Relaxed structures from a DFT study of interstitial Cr inside the layer in free-standing monolayer 2H-MoTe2

They can include metastable forms and reference structures, such as a clean host or a free molecule. Learned potentials proposed many of the starting structures, and made any amorphous part.

A slab (CrMo36Te72, charge +2), relaxed in r2SCAN+rVV10:
109
Lattice="21.2375 0 0 -10.6187 18.3922 0 0 0 20" pbc="T T F"
Te -1.765 5.252 8.078
Te -8.722 17.302 8.078
Te 5.192 17.303 8.078
Te 3.562 2.038 8.201
Te 14.145 2.038 8.201
Te 7.095 2.054 8.197
Te 10.612 2.054 8.196
Te 1.776 5.131 8.202
Te 5.318 5.114 8.21
Te 8.853 5.118 8.197
Te 12.389 5.114 8.212
Te 15.931 5.131 8.201
Te -3.55 8.201 8.214
Te 0.019 8.201 8.212
Te 3.556 8.183 8.197
Te 7.089 8.174 8.197
Te 10.618 8.174 8.196
Te 14.151 8.183 8.197
Te -5.303 11.243 8.194
Te -1.766 11.249 8.199
Te 1.772 11.244 8.195
Te 5.315 11.229 8.196
Te 8.853 11.237 8.211
Te 12.392 11.229 8.197
Te -7.061 14.282 8.213
Te -3.529 14.304 8.199
Te -0.002 14.304 8.198
Te 3.53 14.282 8.213
Te 7.068 14.296 8.202
Te 10.639 14.297 8.201
Te -5.276 17.374 8.213
Te -1.765 17.371 8.195
Te 1.746 17.374 8.214
Te 0.013 2.05 8.263
Te 17.694 2.051 8.264
Te 8.854 17.364 8.263
Mo 7.106 0.015 9.999
Mo 10.6 0.017 9.999
Cr 19.473 1.024 10
Mo 1.823 3.096 10
Mo 5.321 3.056 9.999
Mo 8.854 3.08 9.999
Mo 12.385 3.054 10
Mo 15.883 3.097 10
Mo -1.764 3.432 10
Mo -3.511 6.13 10
Mo -0.021 6.132 10
Mo 3.537 6.146 9.999
Mo 7.09 6.137 9.999
Mo 10.616 6.138 9.999
Mo 14.171 6.146 10
Mo -1.765 9.213 9.999
Mo 1.796 9.211 9.999
Mo 5.324 9.193 9.999
Mo 8.854 9.19 9.999
Mo 12.382 9.192 9.999
Mo 15.909 9.212 9.999
Mo 3.545 12.238 9.999
Mo 14.163 12.237 9.999
Mo -3.537 12.263 9.999
Mo 0.005 12.265 9.999
Mo 7.068 12.263 10
Mo 10.638 12.265 10
Mo -5.293 15.323 9.999
Mo -1.765 15.33 9.999
Mo 1.761 15.321 9.999
Mo 8.854 15.274 10
Mo -8.835 15.352 10
Mo 5.303 15.353 10
Mo -10.298 18.212 10
Mo 6.769 18.212 10.001
Mo -7.089 18.374 10
Mo 3.56 18.374 10
Te 0.013 2.051 11.737
Te 17.694 2.051 11.736
Te 8.854 17.364 11.738
Te 3.562 2.038 11.798
Te 14.145 2.038 11.798
Te 7.095 2.054 11.802
Te 10.612 2.054 11.803
Te 1.776 5.131 11.798
Te 5.318 5.114 11.788
Te 8.853 5.118 11.801
Te 12.389 5.114 11.787
Te 15.931 5.131 11.799
Te -3.55 8.201 11.785
Te 0.019 8.202 11.786
Te 3.556 8.183 11.802
Te 7.089 8.174 11.801
Te 10.618 8.174 11.802
Te 14.151 8.183 11.802
Te -5.303 11.243 11.804
Te -1.766 11.249 11.799
Te 1.772 11.244 11.803
Te 5.315 11.228 11.803
Te 8.853 11.236 11.788
Te 12.392 11.229 11.802
Te -7.061 14.282 11.786
Te -3.529 14.304 11.799
Te -0.002 14.304 11.801
Te 3.53 14.282 11.786
Te 7.068 14.296 11.797
Te 10.639 14.296 11.799
Te -5.276 17.374 11.786
Te -1.765 17.37 11.803
Te 1.746 17.374 11.785
Te -1.765 5.252 11.922
Te -8.722 17.302 11.922
Te 5.192 17.302 11.922

A slab (CrMo36Te72, charge +2, net moment 2 μB), relaxed in r2SCAN+rVV10:
109
Lattice="21.2375 0 0 -10.6187 18.3922 0 0 0 20" pbc="T T F"
Te 1.765 5.275 8.096
Te -6.916 14.203 8.101
Te 6.956 14.235 8.101
Te -5.169 17.276 8.105
Te 7.048 2.034 8.205
Te 14.143 2.05 8.21
Te 10.606 2.059 8.194
Te 17.686 2.061 8.212
Te -0.053 2.19 8.189
Te 5.283 5.101 8.206
Te 8.832 5.106 8.211
Te 12.373 5.114 8.199
Te 15.909 5.125 8.205
Te -1.783 5.202 8.175
Te -3.553 8.186 8.193
Te -0.013 8.226 8.206
Te 3.546 8.203 8.207
Te 7.08 8.169 8.194
Te 10.61 8.18 8.21
Te 14.138 8.171 8.194
Te -5.29 11.198 8.209
Te -1.755 11.241 8.191
Te 5.295 11.225 8.204
Te 1.767 11.251 8.191
Te 8.84 11.252 8.204
Te 12.388 11.25 8.204
Te -3.471 14.266 8.202
Te 0.012 14.301 8.189
Te 3.505 14.303 8.21
Te -8.727 17.252 8.171
Te 5.258 17.344 8.166
Te -1.735 17.377 8.213
Te 1.764 17.382 8.197
Te 3.428 1.985 8.304
Te 10.629 14.387 8.301
Te 8.795 17.36 8.294
Mo 10.636 0.027 10
Mo 17.548 0.003 10
Mo 1.419 0.839 10
Mo 8.825 3.048 10
Mo 5.287 3.06 10
Mo 12.366 3.075 10
Mo 15.912 3.083 10
Mo -1.827 3.216 10
Mo 1.661 3.438 10
Mo 3.512 6.149 10
Mo 7.053 6.133 10
Mo 10.608 6.131 10
Mo 14.136 6.141 10
Mo -3.547 6.158 10
Mo 0.01 6.175 10
Mo -1.792 9.219 10
Mo 1.768 9.226 10
Mo 5.323 9.191 10
Mo 8.831 9.205 10
Mo 12.39 9.209 10
Mo 15.914 9.166 10
Mo -3.514 12.235 10
Mo -7.052 12.258 10
Mo 0.006 12.266 10
Mo 3.525 12.255 10
Mo 7.056 12.273 10
Mo 10.616 12.255 10
Mo -8.484 15.175 10
Mo 8.531 15.2 10
Mo -5.252 15.285 10
Mo -1.734 15.318 10
Mo 1.745 15.34 10
Mo 5.298 15.31 10
Cr 10.633 16.601 10
Mo -6.814 18.125 10
Mo -3.547 18.369 10
Mo 3.535 18.381 10
Te 3.429 1.984 11.696
Te 10.63 14.387 11.699
Te 8.794 17.36 11.706
Te 7.048 2.034 11.795
Te 14.143 2.05 11.79
Te 10.606 2.059 11.806
Te 17.686 2.061 11.788
Te -0.053 2.19 11.811
Te 5.283 5.101 11.794
Te 8.832 5.106 11.788
Te 12.373 5.114 11.801
Te 15.909 5.125 11.794
Te -1.783 5.202 11.825
Te -3.553 8.186 11.806
Te -0.013 8.226 11.794
Te 3.546 8.203 11.793
Te 7.08 8.169 11.806
Te 10.609 8.18 11.789
Te 14.138 8.171 11.806
Te -5.29 11.198 11.791
Te -1.755 11.241 11.809
Te 5.295 11.225 11.795
Te 1.767 11.251 11.808
Te 8.84 11.252 11.795
Te 12.388 11.25 11.796
Te -3.471 14.266 11.798
Te 0.012 14.301 11.81
Te 3.505 14.303 11.789
Te -8.726 17.252 11.828
Te 5.258 17.344 11.834
Te -1.735 17.377 11.786
Te 1.764 17.382 11.803
Te 1.765 5.275 11.904
Te -6.916 14.203 11.899
Te 6.956 14.235 11.898
Te -5.169 17.276 11.895

A slab (CrMo36Te72, net moment 2 μB), relaxed in r2SCAN+rVV10:
109
Lattice="21.2375 0 0 -10.6187 18.3922 0 0 0 20" pbc="T T F"
Te -1.766 5.268 8.097
Te -8.7 17.289 8.081
Te 5.174 17.292 8.09
Te 3.565 2.034 8.204
Te 7.096 2.048 8.202
Te 10.612 2.048 8.203
Te 14.144 2.033 8.209
Te 1.771 5.137 8.209
Te 5.312 5.112 8.217
Te 8.854 5.115 8.207
Te 12.395 5.111 8.219
Te 15.935 5.135 8.21
Te -3.549 8.214 8.216
Te 0.018 8.215 8.215
Te 3.551 8.186 8.205
Te 7.086 8.176 8.208
Te 10.62 8.175 8.207
Te 14.156 8.186 8.205
Te -5.298 11.245 8.199
Te 1.768 11.245 8.202
Te 5.309 11.231 8.204
Te 8.853 11.243 8.219
Te 12.397 11.231 8.203
Te -1.765 11.252 8.206
Te -7.047 14.274 8.21
Te -3.525 14.301 8.204
Te -0.005 14.301 8.205
Te 3.516 14.275 8.214
Te 7.061 14.296 8.207
Te 10.644 14.295 8.202
Te -5.262 17.365 8.208
Te -1.764 17.365 8.199
Te 1.734 17.365 8.213
Te 0.021 2.053 8.266
Te 17.689 2.052 8.27
Te 8.854 17.355 8.265
Mo 7.111 0.006 10.001
Mo 10.596 0.007 10.003
Cr 19.474 1.025 9.997
Mo 1.836 3.103 9.999
Mo 5.327 3.052 10
Mo 8.854 3.072 10.003
Mo 12.379 3.051 10.003
Mo 15.871 3.104 10.004
Mo -1.764 3.458 10.012
Mo 7.087 6.136 10.004
Mo 10.619 6.136 10.004
Mo -3.519 6.169 10.007
Mo -0.013 6.17 10.006
Mo 3.537 6.153 10.004
Mo 14.171 6.153 10.005
Mo -5.322 9.222 10.005
Mo -1.765 9.223 10.006
Mo 1.791 9.22 10.006
Mo 5.318 9.197 10.005
Mo 8.854 9.194 10.004
Mo 12.388 9.196 10.004
Mo -7.063 12.238 10.002
Mo 3.534 12.238 10.005
Mo -3.534 12.265 10.005
Mo 0.002 12.266 10.006
Mo 7.062 12.26 10.004
Mo 10.644 12.262 10.002
Mo -8.806 15.325 9.996
Mo -5.284 15.318 10
Mo -1.765 15.327 10.004
Mo 1.752 15.316 10.004
Mo 5.273 15.327 10.002
Mo 8.855 15.259 9.997
Mo -10.276 18.201 9.984
Mo 6.747 18.199 10
Mo -7.051 18.362 9.996
Mo 3.522 18.362 10.002
Te 0.017 2.056 11.73
Te 17.689 2.055 11.732
Te 8.852 17.361 11.728
Te 3.562 2.031 11.793
Te 7.094 2.047 11.801
Te 10.612 2.048 11.804
Te 14.144 2.033 11.798
Te 1.773 5.133 11.797
Te 5.312 5.109 11.788
Te 8.853 5.114 11.8
Te 12.394 5.11 11.789
Te 15.933 5.134 11.8
Te -3.55 8.216 11.796
Te 0.019 8.216 11.797
Te 3.551 8.185 11.805
Te 7.087 8.175 11.801
Te 10.62 8.175 11.802
Te 14.155 8.186 11.804
Te -5.3 11.247 11.809
Te 1.768 11.246 11.81
Te 5.31 11.232 11.805
Te 8.854 11.245 11.788
Te 12.397 11.233 11.802
Te -1.766 11.254 11.805
Te -7.051 14.279 11.789
Te -3.527 14.304 11.803
Te -0.005 14.303 11.805
Te 3.518 14.277 11.795
Te 7.064 14.3 11.794
Te 10.644 14.301 11.794
Te -5.267 17.367 11.79
Te -1.766 17.367 11.807
Te 1.734 17.366 11.794
Te -1.765 5.275 11.919
Te -8.712 17.296 11.903
Te 5.177 17.294 11.912

A slab (CrMo36Te72), relaxed in r2SCAN+rVV10:
109
Lattice="21.2375 0 0 -10.6187 18.3922 0 0 0 20" pbc="T T F"
Te -1.77 5.273 8.105
Te -8.708 17.289 8.086
Te 5.172 17.291 8.085
Te 3.551 2.024 8.21
Te 7.089 2.042 8.204
Te 10.612 2.042 8.204
Te 14.148 2.025 8.21
Te 1.759 5.125 8.214
Te 5.305 5.101 8.219
Te 8.85 5.106 8.208
Te 12.395 5.102 8.222
Te 15.939 5.127 8.214
Te -3.551 8.216 8.216
Te 0.012 8.216 8.213
Te 3.545 8.175 8.204
Te 7.083 8.165 8.206
Te 10.618 8.165 8.207
Te 14.154 8.176 8.207
Te -5.302 11.241 8.199
Te 1.764 11.241 8.198
Te 5.306 11.222 8.2
Te 8.85 11.235 8.216
Te 12.394 11.223 8.202
Te -1.769 11.252 8.203
Te -7.049 14.272 8.212
Te -3.527 14.296 8.201
Te -0.01 14.297 8.2
Te 3.512 14.272 8.209
Te 7.055 14.29 8.202
Te 10.645 14.289 8.201
Te -5.268 17.358 8.211
Te -1.768 17.361 8.2
Te 1.733 17.359 8.213
Te -0.008 2.054 8.274
Te 17.706 2.056 8.277
Te 8.852 17.339 8.279
Mo 7.106 0 10.003
Mo 10.594 0.002 10.003
Cr 19.468 0.994 10.005
Mo 5.319 3.043 10.004
Mo 12.381 3.042 10.005
Mo 1.818 3.087 10.006
Mo 8.851 3.065 10.004
Mo 15.878 3.09 10.006
Mo -1.769 3.441 10.015
Mo 3.529 6.142 10.004
Mo 7.082 6.126 10.003
Mo 10.617 6.127 10.005
Mo 14.171 6.145 10.007
Mo -3.512 6.173 10.009
Mo -0.028 6.175 10.007
Mo -1.768 9.227 10.006
Mo 1.787 9.216 10.003
Mo 5.314 9.187 10.001
Mo 8.85 9.185 10.002
Mo 12.385 9.188 10.004
Mo 15.911 9.218 10.006
Mo 3.533 12.232 10
Mo 14.169 12.232 10.002
Mo -3.536 12.263 10.004
Mo -0.001 12.263 10.002
Mo 7.058 12.253 9.998
Mo 10.641 12.254 10
Mo 8.85 15.245 9.996
Mo -8.806 15.329 9.999
Mo -5.282 15.31 10.002
Mo -1.768 15.32 10.003
Mo 1.746 15.308 10.001
Mo 5.266 15.33 9.997
Mo -10.304 18.183 9.995
Mo 6.768 18.181 9.995
Mo -7.061 18.344 10.001
Mo 3.528 18.347 10.001
Te -0.009 2.058 11.734
Te 17.709 2.06 11.731
Te 8.853 17.34 11.72
Te 3.552 2.021 11.796
Te 7.088 2.041 11.803
Te 10.612 2.041 11.804
Te 14.148 2.022 11.798
Te 1.761 5.125 11.797
Te 5.306 5.101 11.788
Te 8.85 5.107 11.801
Te 12.394 5.101 11.789
Te 15.938 5.126 11.801
Te -3.551 8.219 11.798
Te 0.014 8.219 11.798
Te 3.547 8.177 11.801
Te 7.082 8.167 11.798
Te 10.616 8.168 11.801
Te 14.152 8.178 11.805
Te -5.304 11.244 11.809
Te 1.767 11.243 11.806
Te 5.307 11.225 11.8
Te 8.849 11.238 11.784
Te 12.392 11.226 11.802
Te -1.768 11.255 11.805
Te -7.052 14.274 11.79
Te -3.527 14.298 11.805
Te -0.008 14.297 11.804
Te 3.515 14.272 11.789
Te 7.056 14.291 11.792
Te 10.643 14.291 11.794
Te -5.27 17.357 11.793
Te -1.768 17.36 11.807
Te 1.735 17.357 11.791
Te -1.769 5.281 11.915
Te -8.714 17.29 11.91
Te 5.179 17.29 11.912

A slab (CrMo36Te72, net moment 4 μB), relaxed in r2SCAN+rVV10:
109
Lattice="21.2375 0 0 -10.6187 18.3922 0 0 0 20" pbc="T T F"
Te -1.769 5.237 8.149
Te 1.766 5.294 8.103
Te -6.95 14.223 8.124
Te 6.937 14.221 8.118
Te -5.153 17.29 8.115
Te 7.059 2.037 8.211
Te 14.163 2.037 8.212
Te 10.617 2.055 8.2
Te -0.043 2.202 8.195
Te 5.287 5.108 8.208
Te 8.841 5.109 8.214
Te 12.39 5.11 8.209
Te 15.934 5.115 8.21
Te -3.554 8.197 8.2
Te -0.014 8.244 8.203
Te 3.542 8.21 8.206
Te 7.081 8.173 8.2
Te 10.616 8.183 8.211
Te 14.147 8.173 8.198
Te -5.294 11.211 8.204
Te -1.764 11.247 8.189
Te 5.28 11.22 8.201
Te 1.753 11.251 8.191
Te 8.837 11.255 8.209
Te 12.388 11.254 8.209
Te -3.487 14.27 8.207
Te -0.001 14.296 8.19
Te 3.484 14.283 8.205
Te -8.688 17.274 8.165
Te 5.22 17.31 8.15
Te 8.742 17.323 8.241
Te -1.729 17.368 8.206
Te 1.754 17.37 8.201
Te 3.435 2.011 8.301
Te 17.738 2.026 8.264
Te 10.594 14.38 8.303
Mo 10.629 0.017 10
Mo 1.427 0.849 10
Mo 5.294 3.07 10
Mo 8.838 3.054 10
Mo 12.383 3.063 10
Mo 15.919 3.078 10
Mo -1.776 3.306 10
Mo 1.671 3.454 10
Mo 7.059 6.134 10
Mo 10.617 6.134 10
Mo 14.16 6.142 10
Mo -3.529 6.168 10
Mo 0.012 6.21 10
Mo 3.518 6.166 10
Mo -1.789 9.232 10
Mo 1.762 9.233 10
Mo 5.314 9.193 10
Mo 8.837 9.202 10
Mo 12.395 9.205 10
Mo 15.915 9.185 10
Mo -3.519 12.235 10
Mo 3.507 12.244 10
Mo -7.043 12.255 10
Mo -0.007 12.265 10
Mo 7.028 12.25 10
Mo 10.614 12.259 10
Mo -8.563 15.199 10
Mo 8.532 15.192 10
Mo -5.252 15.294 10
Mo -1.739 15.317 10
Mo 1.733 15.324 10
Mo 5.254 15.278 10
Cr 10.605 16.774 9.999
Mo -6.801 18.163 10
Mo 6.885 18.298 10
Mo -3.515 18.365 10
Mo 3.522 18.365 10
Te 3.435 2.01 11.698
Te 17.737 2.026 11.736
Te 10.595 14.38 11.697
Te 7.059 2.037 11.789
Te 14.163 2.037 11.788
Te 10.617 2.055 11.8
Te -0.043 2.201 11.804
Te 5.287 5.108 11.792
Te 8.841 5.109 11.786
Te 12.39 5.11 11.791
Te 15.934 5.114 11.79
Te -3.554 8.197 11.8
Te -0.014 8.244 11.797
Te 3.542 8.21 11.794
Te 7.081 8.173 11.8
Te 10.616 8.183 11.789
Te 14.147 8.173 11.802
Te -5.294 11.211 11.796
Te -1.764 11.247 11.811
Te 5.28 11.22 11.799
Te 1.753 11.251 11.809
Te 8.838 11.255 11.791
Te 12.388 11.254 11.791
Te -3.487 14.27 11.793
Te -0.001 14.296 11.81
Te 3.484 14.283 11.796
Te -8.689 17.274 11.834
Te 5.22 17.31 11.849
Te 8.743 17.323 11.758
Te -1.73 17.368 11.794
Te 1.754 17.37 11.799
Te -1.769 5.237 11.851
Te 1.766 5.294 11.897
Te -6.95 14.223 11.876
Te 6.937 14.221 11.882
Te -5.153 17.29 11.885

A slab (CrMo36Te72, net moment 4 μB), relaxed in r2SCAN+rVV10:
109
Lattice="21.2375 0 0 -10.6187 18.3922 0 0 0 20" pbc="T T F"
Te -1.774 5.286 8.089
Te -8.702 17.285 8.09
Te 5.154 17.285 8.09
Te 3.551 2.022 8.207
Te 7.083 2.046 8.203
Te 10.607 2.046 8.203
Te 14.139 2.022 8.206
Te 1.753 5.136 8.206
Te 5.3 5.108 8.215
Te 8.845 5.112 8.207
Te 12.39 5.108 8.216
Te 15.936 5.136 8.206
Te -3.557 8.228 8.205
Te 0.008 8.228 8.205
Te 3.539 8.183 8.203
Te 7.076 8.176 8.207
Te 10.614 8.176 8.207
Te 14.15 8.184 8.203
Te -5.305 11.248 8.194
Te 1.756 11.247 8.194
Te 5.301 11.235 8.203
Te 8.845 11.248 8.217
Te 12.388 11.235 8.203
Te -1.774 11.257 8.201
Te -7.046 14.271 8.207
Te -3.531 14.3 8.201
Te -0.017 14.3 8.201
Te 3.498 14.271 8.207
Te 7.047 14.305 8.207
Te 10.642 14.305 8.206
Te -5.263 17.358 8.205
Te -1.774 17.362 8.195
Te 1.716 17.358 8.206
Te 0.008 2.053 8.274
Te 17.681 2.053 8.275
Te 8.845 17.357 8.276
Mo 7.107 0.001 10.002
Mo 10.582 0.001 10.002
Cr 19.464 1.024 9.998
Mo 1.831 3.106 10
Mo 5.314 3.051 10.001
Mo 8.845 3.067 10.002
Mo 12.376 3.05 10.001
Mo 15.858 3.106 10
Mo -1.774 3.47 9.998
Mo 3.525 6.149 10.001
Mo 7.077 6.134 10.002
Mo 10.612 6.134 10.002
Mo 14.165 6.149 10.001
Mo -3.516 6.196 10
Mo -0.032 6.196 10
Mo -5.329 9.228 10.002
Mo -1.774 9.229 10.001
Mo 1.78 9.227 10.002
Mo 5.305 9.199 10.002
Mo 8.845 9.195 10.003
Mo 12.385 9.199 10.002
Mo -7.066 12.235 10.002
Mo 3.518 12.235 10.002
Mo -3.541 12.266 10.002
Mo -0.008 12.266 10.003
Mo 7.055 12.265 10.002
Mo 10.634 12.265 10.002
Mo -8.788 15.322 10.001
Mo -5.287 15.315 10.002
Mo -1.774 15.324 10.003
Mo 1.739 15.314 10.002
Mo 5.238 15.322 10.001
Mo 8.845 15.251 10
Mo -10.274 18.195 9.999
Mo 6.727 18.194 9.999
Mo -7.042 18.338 10.001
Mo 3.496 18.339 10.001
Te 0.007 2.053 11.723
Te 17.682 2.053 11.722
Te 8.845 17.359 11.722
Te 3.549 2.022 11.794
Te 7.082 2.046 11.8
Te 10.608 2.046 11.801
Te 14.14 2.023 11.795
Te 1.752 5.135 11.795
Te 5.299 5.107 11.788
Te 8.845 5.112 11.798
Te 12.391 5.107 11.788
Te 15.937 5.135 11.794
Te -3.556 8.227 11.797
Te 0.008 8.226 11.797
Te 3.539 8.182 11.8
Te 7.076 8.176 11.798
Te 10.614 8.176 11.798
Te 14.151 8.183 11.8
Te -5.305 11.247 11.81
Te 1.756 11.247 11.81
Te 5.301 11.235 11.801
Te 8.845 11.249 11.788
Te 12.388 11.236 11.801
Te -1.774 11.256 11.804
Te -7.047 14.272 11.797
Te -3.532 14.3 11.804
Te -0.016 14.3 11.805
Te 3.499 14.271 11.798
Te 7.048 14.306 11.796
Te 10.641 14.306 11.796
Te -5.264 17.358 11.799
Te -1.774 17.362 11.81
Te 1.717 17.359 11.798
Te -1.774 5.285 11.909
Te -8.703 17.287 11.91
Te 5.156 17.286 11.911

A slab (CrMo36Te72, charge +1, net moment 1 μB), relaxed in r2SCAN+rVV10:
109
Lattice="21.2375 0 0 -10.6187 18.3922 0 0 0 20" pbc="T T F"
Te -1.769 5.276 8.092
Te -8.721 17.301 8.081
Te 5.19 17.304 8.082
Te 3.559 2.036 8.203
Te 14.147 2.039 8.208
Te 7.094 2.051 8.201
Te 10.614 2.052 8.203
Te 1.768 5.13 8.206
Te 5.314 5.109 8.213
Te 8.855 5.114 8.205
Te 12.394 5.111 8.222
Te 15.934 5.132 8.212
Te -3.553 8.216 8.215
Te 0.017 8.216 8.208
Te 3.552 8.181 8.197
Te 7.088 8.17 8.202
Te 10.621 8.17 8.206
Te 14.153 8.182 8.207
Te -5.304 11.247 8.199
Te 1.77 11.248 8.192
Te 5.312 11.226 8.194
Te 8.855 11.233 8.214
Te 12.395 11.225 8.203
Te -1.768 11.256 8.2
Te -7.058 14.28 8.214
Te -3.53 14.306 8.201
Te -0.003 14.308 8.197
Te 3.527 14.282 8.209
Te 7.063 14.287 8.201
Te 10.644 14.286 8.202
Te -5.275 17.372 8.213
Te -1.765 17.371 8.197
Te 1.745 17.374 8.215
Te -0.005 2.064 8.263
Te 17.708 2.065 8.269
Te 8.853 17.336 8.27
Mo 7.106 0.012 10.001
Mo 10.6 0.013 10.002
Cr 19.473 1.009 10.002
Mo 1.823 3.091 10
Mo 5.321 3.052 10
Mo 8.854 3.074 10.004
Mo 12.384 3.051 10.007
Mo 15.88 3.095 10.006
Mo -1.763 3.452 10.005
Mo 3.535 6.146 9.998
Mo 7.087 6.132 10.002
Mo 10.618 6.134 10.007
Mo 14.172 6.148 10.009
Mo -3.516 6.162 10.005
Mo -0.018 6.164 10
Mo -1.765 9.223 10.001
Mo 1.793 9.219 9.996
Mo 5.319 9.191 9.997
Mo 8.853 9.187 10.003
Mo 12.386 9.191 10.007
Mo 15.911 9.22 10.006
Mo 3.541 12.238 9.995
Mo 14.166 12.238 10.004
Mo -3.537 12.268 10.001
Mo 0.005 12.269 9.997
Mo 7.064 12.254 9.998
Mo 10.641 12.256 10.003
Mo 8.854 15.248 9.999
Mo -8.825 15.338 10.001
Mo -5.292 15.322 10.001
Mo -1.765 15.331 9.999
Mo 1.76 15.32 9.998
Mo 5.293 15.339 9.998
Mo -10.306 18.186 9.999
Mo 6.778 18.185 10
Mo -7.078 18.371 10
Mo 3.549 18.372 10.002
Te -0.003 2.065 11.739
Te 17.71 2.064 11.738
Te 8.854 17.336 11.73
Te 3.558 2.036 11.797
Te 7.092 2.05 11.803
Te 10.612 2.049 11.807
Te 14.148 2.035 11.803
Te 1.77 5.131 11.792
Te 5.312 5.11 11.787
Te 8.851 5.114 11.804
Te 12.392 5.11 11.794
Te 15.937 5.131 11.802
Te -3.549 8.218 11.794
Te 0.021 8.218 11.79
Te 3.551 8.182 11.797
Te 7.084 8.171 11.799
Te 10.617 8.172 11.806
Te 14.154 8.184 11.809
Te -5.301 11.249 11.809
Te 1.772 11.248 11.8
Te 5.31 11.226 11.799
Te 8.851 11.236 11.788
Te 12.394 11.228 11.806
Te -1.764 11.257 11.799
Te -7.058 14.282 11.79
Te -3.528 14.307 11.8
Te -0.001 14.306 11.798
Te 3.527 14.279 11.785
Te 7.061 14.287 11.796
Te 10.643 14.288 11.799
Te -5.276 17.372 11.788
Te -1.765 17.369 11.805
Te 1.745 17.37 11.787
Te -1.764 5.278 11.915
Te -8.722 17.302 11.918
Te 5.192 17.3 11.919

A slab (CrMo36Te72, charge +1, net moment 3 μB), relaxed in r2SCAN+rVV10:
109
Lattice="21.2375 0 0 -10.6187 18.3922 0 0 0 20" pbc="T T F"
Te 1.767 5.281 8.097
Te -6.939 14.219 8.114
Te 6.947 14.227 8.107
Te -5.147 17.282 8.109
Te 7.059 2.038 8.206
Te 14.148 2.048 8.21
Te 10.613 2.058 8.198
Te 17.694 2.05 8.219
Te -0.041 2.191 8.198
Te 5.288 5.107 8.207
Te 8.836 5.11 8.213
Te 12.377 5.116 8.201
Te 15.915 5.122 8.208
Te -1.779 5.201 8.177
Te -3.554 8.188 8.195
Te -0.016 8.228 8.205
Te 3.544 8.204 8.207
Te 7.08 8.174 8.196
Te 10.612 8.185 8.211
Te 14.141 8.174 8.196
Te -5.295 11.205 8.209
Te -1.76 11.241 8.191
Te 1.76 11.247 8.192
Te 5.288 11.222 8.204
Te 8.838 11.254 8.206
Te 12.387 11.252 8.204
Te -3.479 14.265 8.203
Te 0.007 14.297 8.192
Te 3.496 14.294 8.206
Te -8.688 17.272 8.16
Te 5.247 17.336 8.179
Te 8.752 17.33 8.244
Te -1.726 17.372 8.21
Te 1.762 17.375 8.195
Te 3.443 1.997 8.301
Te 10.607 14.382 8.307
Mo 10.639 0.02 10
Mo 1.444 0.843 10
Mo 5.298 3.067 10
Mo 8.833 3.054 10
Mo 12.373 3.075 10
Mo 15.916 3.08 10
Mo -1.823 3.218 10
Mo 1.673 3.447 10
Mo 7.056 6.137 10
Mo 10.612 6.135 10
Mo 14.142 6.142 10
Mo -3.545 6.161 10
Mo 0.012 6.184 10
Mo 3.515 6.155 10
Mo -1.793 9.22 10
Mo 1.764 9.224 10
Mo 5.317 9.191 10
Mo 8.832 9.205 10
Mo 12.393 9.209 10
Mo 15.916 9.172 10
Mo -3.516 12.234 10
Mo -7.053 12.257 10
Mo 0 12.261 10
Mo 3.516 12.25 10
Mo 7.042 12.261 10
Mo 10.616 12.253 10
Mo -8.532 15.191 10
Mo 8.528 15.193 10
Mo -5.249 15.289 10
Mo -1.738 15.316 10
Mo 1.743 15.333 10
Mo 5.277 15.29 10
Cr 10.619 16.759 10.001
Mo -6.788 18.141 10
Mo -3.521 18.372 10
Mo 3.521 18.38 10
Mo 6.936 18.381 10
Te 3.443 1.996 11.699
Te 10.607 14.382 11.693
Te 7.059 2.038 11.793
Te 14.147 2.048 11.79
Te 10.613 2.058 11.802
Te 17.694 2.05 11.781
Te -0.041 2.191 11.802
Te 5.288 5.107 11.792
Te 8.836 5.11 11.787
Te 12.377 5.116 11.798
Te 15.915 5.122 11.792
Te -1.779 5.201 11.823
Te -3.554 8.188 11.805
Te -0.016 8.228 11.795
Te 3.544 8.204 11.793
Te 7.08 8.173 11.803
Te 10.612 8.185 11.789
Te 14.141 8.174 11.804
Te -5.295 11.205 11.791
Te -1.76 11.241 11.809
Te 1.76 11.247 11.808
Te 5.288 11.222 11.796
Te 8.838 11.254 11.794
Te 12.387 11.252 11.796
Te -3.479 14.265 11.797
Te 0.007 14.297 11.807
Te 3.496 14.294 11.794
Te -8.687 17.272 11.84
Te 5.247 17.336 11.821
Te 8.751 17.33 11.758
Te -1.725 17.372 11.79
Te 1.762 17.375 11.804
Te 1.767 5.281 11.903
Te -6.939 14.219 11.886
Te 6.947 14.227 11.893
Te -5.147 17.282 11.891
